Relaxed surfaces of CaGeO3 (I41/a)

Miller indices refer to the conventional cell with roughly a = 12.5 Å, c = 12.4 Å. A slab's termination, or an adsorbate's site, needn't be the most stable one. Unless it was free, the lattice is the bulk crystal's, which may come from another functional.

A (210) slab (64 Ca, 64 Ge and 192 O atoms), relaxed in r2SCAN with the first 140 atoms held:
320
Lattice="12.3633 0 0 0 27.994 0 0 0 27.5417" pbc="T T F"
O 0.622 10.667 11.634
O 5.56 24.664 11.634
O 8.294 2.225 11.686
O 4.815 7.23 11.651
Ca 12.33 8.41 11.713
O 10.251 16.222 11.686
O 1.367 21.227 11.651
Ca 6.215 22.408 11.713
O 11.385 6.284 11.797
Ge 6.094 8.499 11.828
O 9.894 9.136 11.84
O 2.682 12.773 11.818
O 7.16 20.281 11.797
Ge 0.088 22.496 11.828
O 8.651 23.133 11.84
O 3.499 26.77 11.818
O 11.935 1.383 12.247
O 6.61 15.38 12.247
Ge 9.184 10.655 12.271
Ge 9.361 24.652 12.271
Ca 1.57 0 12.371
Ge 4.636 0 12.371
Ca 7.702 0 12.371
Ge 10.818 0 12.371
Ca 3.124 3.457 12.383
O 0.696 3.871 12.382
Ge 3.091 6.999 12.371
Ca 9.273 6.999 12.371
O 5.486 10.126 12.36
Ca 3.058 10.54 12.359
Ge 1.545 13.997 12.371
Ca 4.611 13.997 12.371
Ge 7.727 13.997 12.371
Ca 10.843 13.997 12.371
Ca 3.058 17.454 12.383
O 5.486 17.868 12.382
Ge 3.091 20.996 12.371
Ca 9.273 20.996 12.371
O 0.696 24.123 12.36
Ca 3.124 24.537 12.359
Ge 9.361 3.342 12.471
O 6.61 12.614 12.495
Ge 9.184 17.339 12.471
O 11.935 26.611 12.495
O 3.499 1.224 12.924
O 8.651 4.861 12.902
Ge 0.088 5.498 12.914
O 7.16 7.713 12.946
O 2.682 15.221 12.924
O 9.894 18.858 12.902
Ge 6.094 19.496 12.914
O 11.385 21.71 12.946
Ca 6.215 5.587 13.029
Ca 12.33 19.584 13.029
O 5.56 3.33 13.109
O 1.367 6.767 13.091
O 10.251 11.772 13.057
O 0.622 17.327 13.109
O 4.815 20.764 13.091
O 8.294 25.769 13.057
O 3.787 5.588 13.442
O 2.395 19.585 13.442
O 7.905 10.478 13.539
O 10.64 24.475 13.539
O 0.409 13.444 13.595
O 5.773 27.441 13.595
O 9.701 0.124 13.754
O 3.519 8.274 13.787
Ca 0 11.198 13.771
Ge 6.182 11.198 13.771
O 8.844 14.121 13.754
O 2.663 22.271 13.787
Ge 0 25.195 13.771
Ca 6.182 25.195 13.771
O 11.955 8.951 13.947
O 6.59 22.948 13.947
O 4.458 11.917 14.003
O 1.724 25.914 14.003
O 9.969 2.81 14.099
O 8.576 16.807 14.099
O 11.742 5.068 14.433
O 6.803 19.065 14.433
O 7.549 1.632 14.451
Ca 0.033 2.812 14.513
O 2.112 10.623 14.485
O 10.996 15.629 14.451
Ca 6.149 16.809 14.513
O 4.069 24.62 14.485
O 0.979 0.685 14.596
Ge 6.27 2.9 14.628
O 2.469 3.537 14.64
O 9.681 7.175 14.618
O 5.203 14.682 14.596
Ge 12.275 16.897 14.628
O 3.713 17.534 14.64
O 8.864 21.172 14.618
O 5.753 9.781 15.047
O 0.428 23.778 15.047
Ge 3.179 5.056 15.07
Ge 3.003 19.053 15.07
Ca 3.091 1.4 15.171
Ge 9.273 1.4 15.171
O 6.878 4.528 15.16
Ca 9.305 4.941 15.158
Ca 1.521 8.398 15.171
Ge 4.636 8.398 15.171
Ca 7.752 8.398 15.171
Ge 10.818 8.398 15.171
Ca 9.305 11.855 15.183
O 6.878 12.269 15.182
Ca 3.091 15.397 15.171
Ge 9.273 15.397 15.171
O 11.667 18.525 15.16
Ca 9.24 18.938 15.158
Ge 1.545 22.395 15.171
Ca 4.661 22.395 15.171
Ge 7.727 22.395 15.171
Ca 10.793 22.395 15.171
Ca 9.24 25.852 15.183
O 11.667 26.266 15.182
O 5.753 7.015 15.295
Ge 3.179 11.74 15.271
O 0.428 21.012 15.295
Ge 3.003 25.737 15.271
O 5.203 2.114 15.745
O 9.681 9.622 15.723
O 2.469 13.259 15.701
Ge 6.27 13.897 15.713
O 0.979 16.111 15.745
O 8.864 23.619 15.723
O 3.713 27.256 15.701
Ge 12.275 27.894 15.713
Ca 0.033 13.985 15.828
Ca 6.149 27.982 15.828
O 10.996 1.168 15.89
O 2.112 6.173 15.856
O 11.742 11.728 15.908
O 7.549 15.165 15.89
O 4.069 20.17 15.856
O 6.803 25.725 15.908
O 5.099 13.725 7.684
O 1.081 27.712 7.691
O 10.961 7.656 7.971
Ca 0.157 22.192 8.204
Ca 5.81 8.311 8.331
O 1.643 9.035 8.32
O 11.912 20.202 8.29
O 6.603 6.321 8.36
Ge 0.106 8.214 8.528
O 2.616 4.184 8.603
O 3.513 18.14 8.625
O 8.478 0.245 8.729
O 3.745 1.121 8.736
O 2.23 21.619 8.714
O 3.887 7.494 8.798
O 10.076 14.191 8.769
O 2.402 15.099 8.757
O 7.611 12.77 8.882
O 10.924 26.785 8.896
Ge -0.001 0.008 8.96
O 8.795 4.282 8.975
O 1.097 12.039 9.028
Ca 0.048 14.001 8.989
Ge 6.182 13.977 8.961
O 9.692 18.256 8.995
Ca 6.162 27.961 9.002
Ca 3.321 12.913 9.108
O 5.534 20.583 9.128
O 5.112 26.008 9.054
Ca 2.913 26.962 9.182
O 0.682 6.686 9.329
Ge 3.071 2.543 9.436
O 11.694 1.587 9.506
Ge 7.74 5.588 9.482
Ge 2.999 8.802 9.511
O 6.855 15.541 9.528
Ge 3.099 16.517 9.455
Ge 10.735 19.573 9.457
O 6.953 23.594 9.506
Ca 9.441 2.154 9.55
Ca 4.681 5.523 9.632
Ca 10.749 5.528 9.581
Ca 9.357 8.939 9.639
O 11.727 9.519 9.594
O 3.983 10.246 9.609
Ca 9.08 16.111 9.563
Ge 4.614 19.229 9.588
Ca 1.508 19.447 9.599
Ge 1.595 5.198 9.672
Ge 9.259 12.868 9.672
O 5.938 18.049 9.75
Ca 7.66 19.469 9.693
Ca 9.085 23.107 9.697
Ge 9.261 26.923 9.655
O 0.189 4.165 9.761
Ge 2.832 22.753 9.813
O 2.284 24.356 9.787
O 9.567 20.863 9.906
O 8.907 6.803 10.065
Ge 0.052 11.151 10.084
O 10.994 12.245 10.105
Ge 6.215 25.074 10.053
O 6.776 8.941 10.244
O 11.885 22.919 10.196
O 7.571 26.335 10.154
O 5.247 13.24 10.286
O 0.926 27.262 10.291
O 4.305 3.343 10.365
Ca 6.28 11.28 10.439
O 1.854 17.322 10.389
Ca 12.226 25.326 10.457
O 8.648 11.2 10.607
O 9.912 25.184 10.625
O 1.779 2.189 10.662
O 6.626 5.046 10.736
O 4.371 16.127 10.695
O 11.879 19.088 10.72
Ge 12.347 2.739 10.946
Ge 6.168 16.703 10.943
O 3.442 19.671 10.938
O 2.705 5.618 10.984
O 5.778 0.575 11.116
Ca 6.265 2.824 11.141
O 8.87 13.939 11.066
O 0.386 14.569 11.121
Ca 12.263 16.829 11.142
O 9.686 27.957 11.058
O 10.613 3.458 11.176
O 2.413 8.416 11.195
O 7.921 17.451 11.194
O 3.738 22.425 11.262
O 9.897 13.953 16.196
O 8.56 27.979 16.207
O 4.472 4.917 16.319
O 1.71 18.955 16.288
O 8.865 2.801 16.376
O 11.969 7.788 16.373
O 3.484 8.403 16.444
O 6.568 21.771 16.369
O 2.696 22.424 16.444
Ca 0.109 5.524 16.489
O 9.645 16.747 16.51
Ca 6.048 19.46 16.497
Ge 12.327 19.682 16.637
O 0.502 3.327 16.685
Ge 6.251 5.522 16.688
O 5.67 17.244 16.697
O 10.535 20.259 16.822
O 7.997 6.166 16.868
O 3.749 11.14 16.877
O 2.438 25.141 16.893
O 10.503 4.976 17.116
O 8.044 18.997 17.107
O 7.138 9.128 17.217
O 5.519 13.416 17.188
O 11.384 23.228 17.235
O 0.74 27.445 17.161
O 1.389 9.994 17.266
Ca 6.111 11.171 17.258
O 4.812 24.053 17.28
O 2.767 1.67 17.428
Ge 6.188 25.206 17.447
Ca 12.337 25.328 17.383
Ge 0.097 11.311 17.481
O 3.351 15.597 17.546
O 8.494 12.02 17.58
Ge 8.994 13.638 17.729
O 6.534 4.034 17.751
Ge 3.093 9.477 17.841
O 12.105 18.321 17.775
Ge 3.054 23.538 17.828
O 10.128 26.402 17.782
Ge 7.972 2.843 17.926
Ca 3.17 13.371 17.884
Ca 1.492 16.909 17.886
Ge 10.778 17.094 17.911
O 6.684 1.511 17.959
Ca 11.003 2.786 18.035
Ge 1.581 2.871 18.048
Ca 4.619 2.85 18.01
Ca 3.317 6.267 18.001
O 5.577 6.721 18.032
O 0.926 12.744 17.99
Ca 2.867 20.287 18.001
O 0.645 20.87 17.97
O 5.398 26.756 17.954
Ca 2.944 27.56 17.996
Ge 9.068 27.754 17.986
Ge 9.278 5.723 18.111
Ca 7.582 16.728 18.107
Ge 4.574 16.831 18.073
Ge 9.258 19.786 18.079
O 11.776 15.772 18.278
O 2.665 4.206 18.444
Ca 9.105 9.358 18.42
O 3.499 18.204 18.382
Ge 6.219 8.342 18.531
Ca 0.005 8.418 18.531
O 11.342 10.36 18.455
Ca 6.177 22.347 18.533
Ge 12.339 22.444 18.53
Ca 9.455 23.345 18.506
O 7.237 24.274 18.467
O 9.265 1.421 18.573
O 4.775 9.531 18.582
O 1.403 23.613 18.626
O 9.963 7.18 18.755
O 2.308 8.175 18.785
O 8.742 14.862 18.803
O 8.55 21.213 18.756
O 3.86 22.23 18.758
O 8.881 4.102 18.915
O 9.714 18.198 18.897
Ge 6.18 0.085 18.967
O 7.726 27.232 19.092
O 0.453 2.343 19.213
O 5.718 16.422 19.267
O 4.724 0.699 19.591
O 7.311 8.591 19.796
O 11.243 22.608 19.808

A (102) slab (64 Ca, 64 Ge and 192 O atoms), relaxed in r2SCAN with the first 138 atoms held:
320
Lattice="12.5193 0 0 0 27.9246 0 0 0 27.5223" pbc="T T F"
O 4.422 0.405 11.599
Ge 12.334 8.58 11.612
O 11.13 9.941 11.606
Ca 12.476 22.493 11.65
O 7.24 23.733 11.605
O 7.093 6.344 11.698
Ca 6.217 8.502 11.709
O 2.088 14.68 11.731
O 3.977 7.873 11.817
Ge 6.074 22.464 11.77
O 9.771 18.088 11.867
O 2.622 22.052 11.946
O 1.389 24.49 11.896
O 11.686 7.029 12.036
O 5.279 10.633 12.031
O 11.979 20.003 11.981
Ge 7.805 2.818 12.214
O 0.481 4.1 12.252
Ca 7.832 16.884 12.327
O 11.979 26.826 12.301
O 0.327 1.392 12.385
Ge 1.545 2.74 12.372
Ca 4.687 2.999 12.365
Ca 10.947 2.969 12.424
Ge 3.13 6.436 12.375
Ca 9.389 6.425 12.398
Ca 3.13 9.927 12.375
Ge 9.389 9.927 12.375
Ge 3.13 13.417 12.375
Ca 9.389 13.428 12.353
Ca 1.573 16.854 12.386
Ge 4.714 17.113 12.378
O 5.932 18.461 12.366
Ge 3.13 20.398 12.375
Ca 9.389 20.409 12.353
O 6.8 20.952 12.45
Ge 3.13 23.889 12.375
Ca 9.389 23.889 12.375
Ge 3.13 27.379 12.375
Ca 9.389 27.368 12.398
O 5.779 15.753 12.499
Ge 10.974 17.035 12.537
O 0.981 9.22 12.72
O 7.093 12.824 12.715
O 3.637 25.726 12.805
O 6.8 27.775 12.77
O 9.008 1.765 12.884
O 2.283 11.98 12.934
O 4.871 23.287 12.855
O 4.172 5.173 13.02
Ca 0.043 11.351 13.042
Ge 0.185 25.314 12.981
O 7.649 9.912 13.144
Ge 6.445 11.273 13.139
O 11.686 13.509 13.053
O 11.539 24.045 13.146
Ca 6.303 25.284 13.101
O 1.837 19.448 13.152
O 6.741 3.549 13.367
O 9.919 15.818 13.362
O 9.897 11.384 13.573
O 3.512 17.222 13.622
O 12.192 17.845 13.615
O 4.422 20.359 13.602
O 9.919 8.679 13.682
O 8.542 25.58 13.666
O 2.601 2.824 13.84
O 10.431 4.811 13.752
Ca 0 5.752 13.761
Ca 6.26 5.752 13.761
O 2.088 6.692 13.77
Ge 0 19.714 13.761
Ge 6.26 19.714 13.761
O 2.622 0.119 13.949
O 3.977 13.848 13.856
O 8.097 19.069 13.92
O 0.327 21.583 13.908
O 9.008 22.207 13.9
O 5.779 7.954 14.155
O 2.601 23.61 14.16
Ge 6.074 0.23 14.384
O 4.871 1.592 14.378
Ca 6.217 14.144 14.421
O 0.981 15.383 14.376
O 10.682 19.98 14.37
Ca 12.476 0.152 14.48
O 8.348 6.33 14.503
Ge 12.334 14.114 14.542
O 0.833 25.919 14.469
O 3.512 9.738 14.638
O 10.237 27.448 14.589
O 8.882 13.702 14.717
O 7.649 16.141 14.667
O 11.539 2.284 14.802
O 5.72 11.653 14.753
O 5.426 26.604 14.808
Ge 1.545 22.393 14.986
O 6.741 23.675 15.024
Ge 3.13 1.577 15.147
Ca 9.389 1.577 15.147
Ca 3.13 5.078 15.125
Ge 9.389 5.067 15.147
Ca 1.573 8.534 15.098
Ge 10.974 8.763 15.15
O 12.192 10.112 15.138
Ge 9.389 12.049 15.147
Ca 3.13 12.06 15.125
Ca 3.13 15.539 15.147
Ge 9.389 15.539 15.147
O 5.72 18.476 15.072
Ge 9.389 19.03 15.147
Ge 7.805 22.315 15.144
Ca 10.947 22.574 15.136
Ge 9.389 26.011 15.147
Ca 7.832 8.505 15.157
O 0.54 12.602 15.221
Ca 3.13 19.019 15.169
O 6.587 20.967 15.156
Ca 4.687 22.544 15.195
Ca 3.13 26 15.169
O 12.038 7.403 15.27
Ge 4.714 8.685 15.308
O 7.24 0.87 15.491
O 0.833 4.474 15.486
O 0.54 19.425 15.541
O 11.13 14.938 15.626
O 9.897 17.376 15.576
O 8.542 3.63 15.705
O 2.748 21.34 15.655
Ca 6.303 3.002 15.814
O 5.426 5.159 15.824
Ge 6.445 16.964 15.752
O 10.431 24.748 15.791
O 1.389 1.562 15.916
Ge 0.185 2.924 15.91
O 8.097 11.099 15.924
O 5.279 15.695 15.917
Ca 0.043 16.935 15.873
Ca 10.726 23.385 7.767
O 11.297 1.881 8.086
O 10.037 25.477 8.109
Ge 0.145 8.622 8.337
O 0.381 10.474 8.404
O 10.645 21.261 8.363
O 8.131 14.244 8.518
O 5.726 24.563 8.565
O 8.449 9.203 8.653
O 4.518 18.373 8.736
O 1.088 4.038 8.776
O 2.43 12.656 8.819
O 2.232 16.739 8.828
Ca 6.877 2.348 8.922
O 5.28 15.34 8.907
O 8.732 23.03 8.867
O 8.569 0.377 8.953
O 9.047 2.939 8.95
O 10.94 8.846 9.02
O 10.317 16.181 8.966
Ge 9.943 1.349 9.147
Ge 12.388 2.856 9.101
O 7.619 5.012 9.148
O 3.43 26.445 9.079
O 6.848 11.951 9.249
Ca 12.441 16.882 9.152
Ge 5.522 16.965 9.233
O 5.493 0.678 9.341
Ca 7.864 25.005 9.286
O 11.561 18.846 9.394
O 4.994 6.382 9.464
Ge 1.564 11.307 9.466
Ca 3.184 14.643 9.502
Ge 9.415 14.781 9.523
Ca 9.405 18.213 9.511
Ca 3.175 0.727 9.61
Ge 9.478 8.084 9.589
Ge 7.508 10.403 9.631
Ca 10.92 11.236 9.631
Ge 9.469 21.629 9.584
O 12.046 24.228 9.568
Ge 4.718 25.411 9.611
Ge 10.922 25.632 9.591
O 12.208 26.912 9.632
Ca 3.311 4.434 9.676
Ge 9.279 4.517 9.736
O 9.898 6.302 9.701
Ca 3.371 7.912 9.697
Ge 2.969 18.081 9.733
Ca 3.231 21.937 9.74
O 0.77 1.473 9.803
O 6.035 9.459 9.752
Ca 4.69 11.388 9.819
O 6.998 17.63 9.786
Ca 1.514 25.473 9.818
O 1.023 21.151 9.879
O 11.171 3.954 10.025
O 2.8 10.148 10
O 0.693 8.163 10.09
O 10.531 13.497 10.099
O 8.471 20.236 10.079
Ge 6.3 5.532 10.262
Ge 0.161 19.737 10.346
O 5.472 3.951 10.393
Ca 0.155 5.689 10.364
Ca 6.591 13.959 10.439
Ca 6.235 19.786 10.355
O 5.335 21.819 10.351
O 3.562 24.173 10.53
O 1.378 18.38 10.554
O 0.401 11.851 10.68
O 5.987 26.236 10.731
O 10.762 0.999 10.758
O 2.354 6 10.842
O 3.978 16.951 10.78
O 3.606 19.689 10.793
O 9.689 25.657 10.845
O 8.804 10.951 10.888
Ge 6.062 0.136 10.964
Ge 12.501 0.229 10.953
O 4.28 13.273 11.019
O 6.891 1.815 11.092
O 2.786 2.713 11.116
Ca 12.512 14.02 11.082
O 8.516 15.122 11.054
O 10.22 22.108 11.139
O 1.864 27.418 11.155
O 8.935 8.387 11.255
O 12.058 16.262 11.401
O 8.879 4.1 11.458
O 3.631 7.464 15.988
O 0.447 23.162 16.083
O 3.631 0.215 16.307
O 5.927 9.438 16.33
O 3.651 3.035 16.366
O 9.732 8.848 16.382
O 10.647 12.024 16.359
Ge 12.453 11.246 16.542
O 2.276 17.285 16.453
O 4.095 24.318 16.47
Ca 12.515 25.467 16.527
O 8.259 26.222 16.5
Ge 6.292 11.361 16.606
O 10.208 5.408 16.696
O 1.725 10.624 16.7
O 6.758 13.293 16.729
O 2.711 13.828 16.685
O 8.753 19.553 16.667
O 8.573 22.423 16.786
O 10.987 20.963 16.93
Ca 6.105 25.368 16.918
O 8.996 15.326 17.014
Ca 6.428 19.646 17.048
O 4.623 11.73 17.106
Ge 12.345 19.752 17.182
O 11.99 27.536 17.222
Ge 6.129 5.947 17.259
O 7.375 7.193 17.319
O 7.111 17.472 17.299
O 9.586 1.277 17.375
O 11.918 3.116 17.46
O 1.437 7.694 17.531
O 2.82 5.494 17.569
O 11.588 18.267 17.622
O 5.854 1.86 17.701
Ca 0.48 5.315 17.699
Ge 3.244 7.234 17.718
O 11.746 9.935 17.699
Ca 9.406 17.621 17.738
O 4.431 18.65 17.677
Ge 4.508 0.621 17.791
Ca 9.693 7.159 17.798
Ca 11.064 14.012 17.812
O 1.728 25.037 17.833
Ca 9.602 3.401 17.915
Ca 9.291 10.867 17.923
O 0.13 12.417 17.876
Ca 4.689 13.84 17.907
Ge 7.88 14.077 17.865
Ca 7.71 0.222 17.982
O 6.977 4.548 17.986
Ge 1.571 13.493 17.97
O 5.865 21.57 18.03
Ge 9.893 21.808 17.984
Ge 3.268 3.417 18.137
Ge 3.029 17.457 18.055
Ge 3.31 24.296 18.092
Ca 9.393 25.016 18.077
O 5.544 27.221 18.143
O 7.063 10.808 18.202
O 0.856 20.697 18.155
Ge 10.715 0.241 18.289
O 4.957 6.865 18.306
O 3.638 9.125 18.314
Ge 2.481 10.532 18.331
O 0.629 14.891 18.34
Ca 0.931 1.386 18.447
Ge 7.257 22.453 18.399
Ca 0.655 22.912 18.361
Ge 0.221 8.682 18.485
Ca 5.925 8.96 18.498
Ca 3.074 20.491 18.515
O 10.789 23.176 18.512
O 9.126 13.091 18.552
O 3.831 15.99 18.594
O 7.382 24.112 18.609
O 3.318 1.512 18.699
O 1.656 3.524 18.695
O 2.874 22.704 18.705
Ge 6.271 3.172 18.906
O 11.665 7.414 18.942
O 2.621 12.244 18.915
O 6.77 14.9 18.916
O 9.606 26.982 18.938
Ca 5.756 16.807 18.965
O 8.569 21.367 19.084
O 4.532 25.053 19.06
O 4.663 3.85 19.191
O 2.257 18.464 19.203
O 1.29 9.737 19.43
O 11.511 1.188 19.509
O 7.688 2.497 19.543

A (301) slab (48 Ca, 48 Ge and 144 O atoms), relaxed in r2SCAN with the first 98 atoms held:
240
Lattice="12.5193 0 0 -6.2597 19.573 0 0 0 28.3437" pbc="T T F"
O 0.481 10.586 11.743
O -3.977 14.071 11.736
O -0.481 4.102 11.862
O 5.279 8.676 11.861
O -1.837 18.288 11.948
O 2.622 1.083 11.977
Ge 6.074 1.499 12.144
Ca -0.043 1.604 12.08
O 7.649 7.378 12.136
Ca -3.13 16.232 12.106
Ge 3.13 16.256 12.098
O 4.422 17.476 12.222
O 3.659 3.537 12.518
Ca 1.573 5.022 12.541
O 0.833 13.742 12.543
Ca 7.832 4.96 12.562
O -2.088 11.979 12.647
Ge -1.545 5.148 12.739
O 6.8 16.256 12.656
Ge 4.714 4.981 12.796
O 7.24 2.512 12.926
O 4.172 11.205 12.909
O -5.932 18.936 13.03
O 3.512 6.198 13.069
Ge 6.445 8.344 13.096
Ca 0.043 8.467 13.083
Ge -3.13 13.327 13.086
Ca 3.13 13.304 13.094
O 5.426 13.986 13.267
O 4.871 1.312 13.493
O 9.897 8.115 13.481
O 2.283 8.988 13.451
O 0.327 17.617 13.476
O 2.748 19.381 13.467
Ge 3.13 2.076 13.581
Ca 9.389 2.076 13.581
Ca 0 11.863 13.581
Ca 6.26 11.863 13.581
O 1.389 2.84 13.668
O 9.771 4.344 13.694
O -0.327 6.109 13.685
O -2.283 14.737 13.71
O 2.622 15.61 13.68
O 7.093 9.739 13.894
O 5.932 4.789 14.131
Ca -3.13 10.422 14.067
Ge 3.13 10.398 14.075
Ca -0.043 15.258 14.078
Ge 6.074 15.381 14.065
O -3.512 17.527 14.092
O 11.539 1.641 14.235
O 8.348 12.521 14.252
Ge 1.545 18.578 14.422
Ge -4.714 18.745 14.365
O 5.72 7.47 14.505
O 2.088 11.747 14.514
O 2.601 0.616 14.643
O -0.833 9.984 14.618
Ca -1.573 18.703 14.62
Ca 4.687 18.766 14.599
O 8.097 6.249 14.94
Ge 0.185 2.654 15.017
O 4.871 16.347 15.025
Ca 6.303 2.548 15.081
Ca 3.13 7.493 15.055
Ge 9.389 7.47 15.063
O 3.637 3.07 15.184
O 1.837 5.438 15.213
O 6.741 0.051 15.299
O 7.24 15.049 15.3
O 3.977 9.655 15.425
O -0.481 13.139 15.418
O 0.54 7.808 15.508
O 2.601 17.598 15.518
O -0.54 4.203 15.607
Ge 0 6.006 15.557
Ge 6.26 6.006 15.557
O 3.659 13.986 15.597
Ca -3.13 15.792 15.557
Ge 3.13 15.792 15.557
O 8.542 2.357 15.69
O -5.779 18.445 15.697
O 5.779 11.961 15.816
O -0.981 16.535 15.814
O -1.837 6.574 15.902
O 8.882 8.942 15.931
Ca 6.217 9.463 16.034
Ge 3.13 4.541 16.052
Ca 9.389 4.518 16.06
Ge -0.185 9.357 16.098
O 1.389 15.237 16.09
O 4.422 5.762 16.175
O 0.833 2.028 16.497
O -2.601 11.396 16.472
Ca 1.573 12.819 16.516
Ca 7.832 12.881 16.495
O 10.431 0.265 16.601
O 6.8 4.542 16.61
O 6.204 16.805 7.587
O -0.201 15.914 7.743
O -1.911 18.246 7.682
O 1.876 5.253 8.042
O -5.686 19.41 8.005
Ca -4.245 17.813 8.352
O 3.734 15.322 8.639
Ge -1.328 16.88 8.594
Ca 1.743 16.576 8.664
O 10.508 1.039 8.792
O 4.352 3.939 8.766
Ge 4.951 16.682 8.762
O 10.422 3.437 8.897
O 3.688 17.893 8.971
Ge 3.291 5.304 9.072
Ca 9.536 5.616 9.107
O -0.866 6.264 9.069
O 0.372 11.093 9.109
Ca 5.816 0.386 9.151
Ge 12.183 0.653 9.193
O 7.779 1.803 9.346
Ca 0.151 4.178 9.257
O -2.728 16.153 9.381
O -3.531 11.731 9.529
O 3.47 0.167 9.558
O 4.119 6.751 9.557
O 6.594 9.845 9.562
O 4.788 13.102 9.631
Ca -2.978 13.875 9.573
O -0.136 17.777 9.731
O 0.611 2.004 9.838
Ca 6.311 3.712 9.762
O 8.628 7.482 9.818
Ge 3.257 13.928 9.834
O 1.527 14.638 9.816
Ge 9.244 2.599 9.94
Ca 6.257 7.675 10.024
Ca 3.05 2.464 10.081
O 2.814 9.748 10.186
O 5.964 16.453 10.238
O -1.025 13.41 10.331
O 2.223 4.62 10.394
Ge 7.757 10.845 10.372
Ge 1.547 10.912 10.37
O 8.446 4.187 10.464
Ge -0.692 7.116 10.52
Ca -1.513 11.052 10.524
Ca 4.733 10.916 10.579
O 5.26 2.011 10.711
O 2.556 12.403 10.679
O 5.641 19.244 10.719
Ca 3.203 19.222 10.884
O -1.545 8.609 10.953
Ge 0.229 14.347 11.021
O -4.443 17.95 10.988
Ca 6.242 14.198 11.116
Ge -3.151 19.165 11.145
O 1.892 17.175 11.241
O 9.95 1.85 11.382
O 0.804 7.098 11.371
Ca 3.098 7.895 11.358
Ge 9.191 8.106 11.389
O 6.74 11.891 11.365
O 3.732 14.805 11.363
O 5.809 5.153 11.468
O 10.359 6.261 11.503
O 8.784 9.851 11.534
O 0.533 19.528 11.544
O -0.516 15.918 11.635
Ge 0.039 17.704 11.591
Ge 6.24 17.696 11.587
Ge 4.683 12.989 16.63
Ge -1.586 12.843 16.722
Ca 3.104 1.463 16.93
O -2.034 19.031 16.929
O 6.597 7.195 17.011
O 0.978 10.314 16.993
O -2.792 14.053 17.034
Ge 0.191 16.218 17.016
Ca 6.354 16.345 17.016
Ge 9.376 1.581 17.058
O 5.309 2.26 17.276
O -1.408 9.176 17.374
Ca 3.149 9.91 17.445
O 3.71 15.999 17.4
Ca 0.072 0.061 17.54
O 0.257 5.933 17.493
O 5.875 14.016 17.518
O -3.893 16.761 17.545
Ca 6.293 0.158 17.571
O 2.461 3.899 17.562
O 2.764 7.697 17.555
Ge 9.34 9.933 17.562
O 7.556 10.652 17.606
O 3.509 12.135 17.608
Ca 0.082 3.675 17.798
O 10.32 2.94 17.851
O 0.786 17.602 17.904
Ge 5.97 3.704 18.021
Ca 3.027 18.219 18.019
O -0.474 12.56 18.106
O 8.374 0.78 18.23
O 9.081 5.693 18.234
Ge -3.031 18.193 18.155
Ca -1.633 7.184 18.288
O -0.448 15.186 18.269
Ge 7.806 6.964 18.391
O -4.159 19.522 18.447
Ge 1.472 6.976 18.469
O 8.909 8.352 18.503
O 5.198 9.494 18.536
Ca 4.813 7.023 18.671
O 5.45 17.855 18.71
O 4.708 4.717 18.76
O 1.965 14.086 18.821
Ca -2.858 15.196 19.025
Ge 3.17 15.387 18.993
Ca -0.256 10.403 19.091
Ge 6.453 10.596 19.065
O -2.611 10.781 19.097
O 7.053 3.27 19.251
O 0.349 8.026 19.257
O 7.935 13.246 19.312
Ge 6.226 13.827 19.284
Ge 3.061 4.17 19.389
O -2.034 17.464 19.415
Ca 8.97 3.848 19.489
O 2.363 5.892 19.548
O 5.541 12.111 19.498
Ge 0.278 13.554 19.463
O 6.824 15.58 19.525
O 6.768 6.704 19.7
O 4.46 14.431 19.822
Ca 3.254 12.449 19.872
O 2.544 16.709 19.871
Ca 0.057 16.645 19.985
O 1.047 12.03 20.076
Ge 5.996 17.034 20.141
O 7.493 10.467 20.435
Ge -3.611 11.675 20.416
O -0.531 14.498 20.649
O 5.983 17.523 21.695
